Relaxed structures: Fd-3m MgCu2(110) on R-3c AlF3(10-14)

1 cell of MgCu2(110) on 1 of AlF3(10-14), with [1-10] along [1-210]; the film is strained by −0.2% and −2.3% in the plane and +1.0% along its normal. The learned potential PET-MAD placed the film on the substrate, for up to three pairs of terminations. DFT then relaxed up to 6 Å on each side of the interface, with the rest of the substrate held and the rest of the film rigid, and the same atoms of each slab alone.

The interface (16 Al, 20 Cu, 48 F and 10 Mg atoms), relaxed in r2SCAN+rVV10:
94
Lattice="4.7951 0 0 0 6.9255 0 0 0 46.08" pbc="T T F"
F 2.07 1.108 6.674
F 3.202 4.782 6.911
Al 2.38 1 8.284
Al 2.411 4.502 8.341
F 2.834 2.754 8.404
F 1.82 6.205 8.425
F 3.875 0.606 9.179
F 0.88 4.073 9.178
F 1.381 1.327 9.731
F 3.361 4.785 9.811
Al 4.777 0.862 10.744
F 4.283 2.594 10.763
Al 0.012 4.321 10.755
F 0.49 6.06 10.776
F 3.314 0.455 11.712
F 1.481 3.909 11.713
F 0.957 1.135 12.242
F 3.853 4.587 12.268
Al 2.398 0.713 13.248
F 2.882 2.445 13.248
Al 2.398 4.176 13.248
F 1.913 5.907 13.248
F 3.839 0.306 14.243
F 0.957 3.769 14.243
F 1.441 0.977 14.747
F 3.354 4.44 14.747
Al 0 0.571 15.742
F 4.311 2.302 15.742
Al 0 4.033 15.742
F 0.484 5.765 15.742
F 3.354 0.164 16.737
F 1.441 3.627 16.737
F 0.957 0.835 17.241
F 3.839 4.298 17.241
Al 2.398 0.428 18.236
F 2.882 2.159 18.236
Al 2.398 3.891 18.236
F 1.913 5.622 18.236
F 3.839 0.021 19.231
F 0.957 3.484 19.231
F 1.441 0.692 19.735
F 3.354 4.155 19.735
Al 0 0.285 20.731
F 4.311 2.017 20.731
Al 0 3.748 20.731
F 0.484 5.479 20.731
F 1.468 3.344 21.704
F 3.362 6.806 21.756
F 0.959 0.561 22.219
F 3.855 4.013 22.243
Al 2.365 0.146 23.242
Al 2.414 3.6 23.23
F 1.909 5.327 23.232
F 2.901 1.869 23.255
F 0.918 3.151 24.126
F 3.757 6.651 24.299
F 1.317 0.443 24.686
F 3.397 3.875 24.763
Al 0.111 3.443 25.704
F 0.67 5.149 25.653
Al 4.745 6.848 25.794
F 4.155 1.764 25.879
F 1.583 2.835 26.461
F 1.189 0.374 27.117
Cu 3.101 5.784 27.424
Mg 2.685 1.708 27.688
Cu 3.978 3.939 28.59
Cu 1.545 4.019 28.683
Mg 0.343 6.542 28.754
Cu 0.314 2.22 29.754
Cu 2.753 5.671 29.836
Mg 2.728 2.954 30.885
Cu 1.527 0.49 30.999
Cu 3.928 0.478 31.016
Mg 0.329 4.783 31.062
Cu 0.318 2.213 32.238
Cu 2.72 5.692 32.264
Mg 2.72 1.365 33.479
Cu 1.521 3.953 33.48
Cu 3.919 3.95 33.477
Mg 0.323 6.539 33.478
Cu 0.322 2.226 34.717
Cu 2.72 5.697 34.685
Cu 1.517 0.497 35.921
Cu 3.92 0.5 35.923
Mg 2.721 3.067 35.912
Mg 0.323 4.809 35.888
Cu 2.719 5.683 37.108
Cu 0.322 2.171 37.24
Cu 1.518 3.946 38.313
Cu 3.92 3.944 38.311
Mg 2.719 1.428 38.391
Mg 0.322 6.484 38.369
Cu 2.721 5.797 39.438

The strained slab of Fd-3m MgCu2(110) alone (20 Cu and 10 Mg atoms), relaxed in r2SCAN+rVV10:
30
Lattice="4.7951 0 0 0 6.9255 0 0 0 25.6" pbc="T T F"
Cu 2.716 5.751 6.809
Mg 2.716 1.428 7.835
Mg 0.319 6.464 7.898
Cu 1.508 3.923 7.977
Cu 3.925 3.923 7.976
Cu 0.319 2.129 9.004
Cu 2.717 5.676 9.121
Cu 1.52 0.477 10.331
Cu 3.913 0.477 10.331
Mg 2.717 3.037 10.339
Mg 0.319 4.798 10.365
Cu 0.319 2.205 11.539
Cu 2.717 5.67 11.565
Mg 2.716 1.348 12.804
Cu 1.517 3.936 12.804
Cu 3.915 3.933 12.802
Mg 0.319 6.522 12.803
Cu 0.318 2.209 14.042
Cu 2.716 5.68 14.01
Cu 1.513 0.48 15.246
Cu 3.916 0.483 15.248
Mg 2.717 3.05 15.237
Mg 0.319 4.792 15.213
Cu 2.715 5.666 16.433
Cu 0.318 2.154 16.565
Cu 1.514 3.929 17.638
Cu 3.916 3.927 17.636
Mg 2.715 1.411 17.716
Mg 0.318 6.467 17.694
Cu 2.717 5.78 18.763

The interface (16 Al, 20 Cu, 48 F and 10 Mg atoms), relaxed in r2SCAN+rVV10:
94
Lattice="4.7951 0 0 0 6.9255 0 0 0 46.08" pbc="T T F"
F 1.64 1.26 6.643
F 3.118 4.708 6.622
Al 2.352 1.037 8.112
Al 2.439 4.495 8.107
F 2.897 2.757 8.211
F 1.907 6.22 8.21
F 3.873 0.62 8.97
F 0.923 4.078 8.97
F 1.403 1.332 9.58
F 3.395 4.795 9.57
Al 4.773 0.869 10.538
Al 0.021 4.331 10.536
F 4.292 2.608 10.558
F 0.5 6.071 10.558
F 3.322 0.449 11.503
F 1.47 3.911 11.504
F 0.932 1.129 12.054
F 3.861 4.591 12.052
Al 2.398 0.713 13.031
F 2.882 2.445 13.031
Al 2.398 4.176 13.031
F 1.913 5.907 13.031
F 3.839 0.306 14.027
F 0.957 3.769 14.027
F 1.441 0.977 14.531
F 3.354 4.44 14.531
Al 0 0.571 15.526
F 4.311 2.302 15.526
Al 0 4.033 15.526
F 0.484 5.765 15.526
F 3.354 0.164 16.521
F 1.441 3.627 16.521
F 0.957 0.835 17.025
F 3.839 4.298 17.025
Al 2.398 0.428 18.02
F 2.882 2.159 18.02
Al 2.398 3.891 18.02
F 1.913 5.622 18.02
F 3.839 0.021 19.015
F 0.957 3.484 19.015
F 1.441 0.692 19.519
F 3.354 4.155 19.519
Al 0 0.285 20.515
F 4.311 2.017 20.515
Al 0 3.748 20.515
F 0.484 5.479 20.515
F 1.476 3.338 21.467
F 3.354 6.792 21.525
F 0.958 0.543 22.017
F 3.871 4.011 22.038
Al 2.383 0.126 23.038
F 2.898 1.859 23.002
Al 2.411 3.585 22.979
F 1.903 5.306 23.017
F 0.928 3.114 23.885
F 3.805 6.641 24.035
F 1.379 0.395 24.519
F 3.293 3.822 24.555
Al 0.038 3.372 25.36
F 4.178 1.74 25.507
F 0.39 5.094 25.467
Al 4.739 6.905 25.586
F 1.256 2.969 26.515
F 3.292 6.551 26.546
Cu 1.331 6.406 27.617
Mg 1.349 2.118 28.35
Mg 3.806 0.111 28.574
Cu 2.595 4.535 28.824
Cu 0.172 4.551 28.831
Cu 3.777 2.692 29.725
Cu 1.404 6.274 29.941
Cu 0.176 1.08 31.079
Cu 2.579 1.088 31.056
Mg 1.368 3.592 31.072
Mg 3.776 5.419 31.14
Cu 3.764 2.822 32.289
Cu 1.372 6.303 32.351
Mg 3.762 0.213 33.558
Mg 1.363 1.964 33.559
Cu 2.562 4.55 33.557
Cu 0.164 4.553 33.559
Cu 3.76 2.826 34.797
Cu 1.364 6.296 34.766
Cu 0.161 1.097 36.001
Cu 2.563 1.099 36.003
Mg 1.364 3.667 35.992
Mg 3.761 5.409 35.968
Cu 1.363 6.282 37.188
Cu 3.76 2.77 37.32
Mg 3.76 0.158 38.449
Cu 0.162 4.546 38.393
Cu 2.564 4.544 38.391
Mg 1.362 2.028 38.471
Cu 1.365 6.397 39.518

The interface (16 Al, 20 Cu, 48 F and 10 Mg atoms), relaxed in r2SCAN+rVV10:
94
Lattice="4.7951 0 0 0 6.9255 0 0 0 46.08" pbc="T T F"
F 1.64 1.26 6.673
F 3.118 4.708 6.652
Al 2.352 1.037 8.142
Al 2.439 4.495 8.137
F 2.897 2.757 8.242
F 1.907 6.22 8.24
F 3.873 0.62 9.001
F 0.923 4.078 9
F 1.403 1.332 9.61
F 3.395 4.795 9.601
Al 4.773 0.869 10.568
F 4.292 2.608 10.589
Al 0.021 4.331 10.566
F 0.5 6.071 10.588
F 3.322 0.449 11.533
F 1.47 3.911 11.534
F 0.932 1.129 12.085
F 3.861 4.591 12.082
Al 2.398 0.713 13.062
F 2.882 2.445 13.062
Al 2.398 4.176 13.062
F 1.913 5.907 13.062
F 3.839 0.306 14.057
F 0.957 3.769 14.057
F 1.441 0.977 14.561
F 3.354 4.44 14.561
Al 0 0.571 15.556
F 4.311 2.302 15.556
Al 0 4.033 15.556
F 0.484 5.765 15.556
F 3.354 0.164 16.551
F 1.441 3.627 16.551
F 0.957 0.835 17.055
F 3.839 4.298 17.055
Al 2.398 0.428 18.051
F 2.882 2.159 18.051
Al 2.398 3.891 18.051
F 1.913 5.622 18.051
F 3.839 0.021 19.046
F 0.957 3.484 19.046
F 1.441 0.692 19.55
F 3.354 4.155 19.55
Al 0 0.285 20.545
F 4.311 2.017 20.545
Al 0 3.748 20.545
F 0.484 5.479 20.545
F 1.479 3.349 21.493
F 3.339 6.802 21.537
F 0.944 0.541 22.065
F 3.866 4.018 22.061
F 2.887 1.866 23.042
Al 2.41 3.594 23.009
F 1.91 5.318 23.041
Al 2.381 0.135 23.067
F 0.93 3.116 23.904
F 3.85 6.667 23.994
F 1.424 0.401 24.605
F 3.314 3.822 24.577
Al 0.045 3.397 25.388
F 0.486 5.144 25.438
F 4.252 1.71 25.527
Al 4.726 6.871 25.569
F 3.339 6.234 26.422
F 1.343 3.15 26.485
Mg 3.558 5.626 28.308
Cu 4.784 1.141 28.436
Mg 1.212 3.643 28.391
Cu 2.375 1.168 28.5
Cu 3.615 2.982 29.415
Cu 1.158 6.278 29.411
Cu 2.381 4.645 30.73
Mg 3.574 0.311 30.783
Mg 1.175 2.051 30.807
Cu 4.775 4.641 30.758
Cu 3.57 2.92 31.962
Cu 1.174 6.377 31.955
Cu 2.37 1.189 33.226
Cu 4.767 1.186 33.228
Mg 1.171 3.775 33.228
Mg 3.57 5.526 33.227
Cu 3.568 2.924 34.446
Cu 1.172 6.378 34.446
Mg 3.568 0.314 35.661
Mg 1.172 2.059 35.66
Cu 2.369 4.65 35.67
Cu 4.767 4.652 35.669
Cu 3.569 2.914 36.891
Cu 1.171 6.388 36.892
Cu 2.37 1.188 38.135
Cu 4.767 1.187 38.138
Mg 1.169 3.73 38.156
Mg 3.569 5.568 38.153
Cu 3.565 3.065 39.234
Cu 1.172 6.237 39.235

The strained slab of Fd-3m MgCu2(110) alone (20 Cu and 10 Mg atoms), relaxed in r2SCAN+rVV10:
30
Lattice="4.7951 0 0 0 6.9255 0 0 0 24" pbc="T T F"
Mg 1.082 3.817 6.543
Mg 3.48 5.762 6.543
Cu 2.282 1.327 6.64
Cu 4.679 1.327 6.64
Cu 3.48 3.142 7.606
Cu 1.083 6.437 7.605
Cu 2.281 4.79 8.948
Cu 4.679 4.79 8.948
Mg 3.48 0.462 8.969
Mg 1.083 2.191 8.969
Cu 3.481 3.055 10.142
Cu 1.083 6.525 10.142
Cu 2.281 1.329 11.403
Cu 4.678 1.326 11.406
Mg 1.082 3.914 11.405
Mg 3.481 5.665 11.404
Cu 3.479 3.063 12.624
Cu 1.083 6.517 12.623
Mg 3.479 0.453 13.839
Mg 1.083 2.198 13.837
Cu 2.28 4.789 13.848
Cu 4.678 4.791 13.847
Cu 3.48 3.053 15.069
Cu 1.082 6.527 15.069
Cu 2.281 1.327 16.313
Cu 4.678 1.326 16.315
Mg 1.08 3.869 16.333
Mg 3.48 5.707 16.331
Cu 3.476 3.204 17.411
Cu 1.083 6.376 17.412
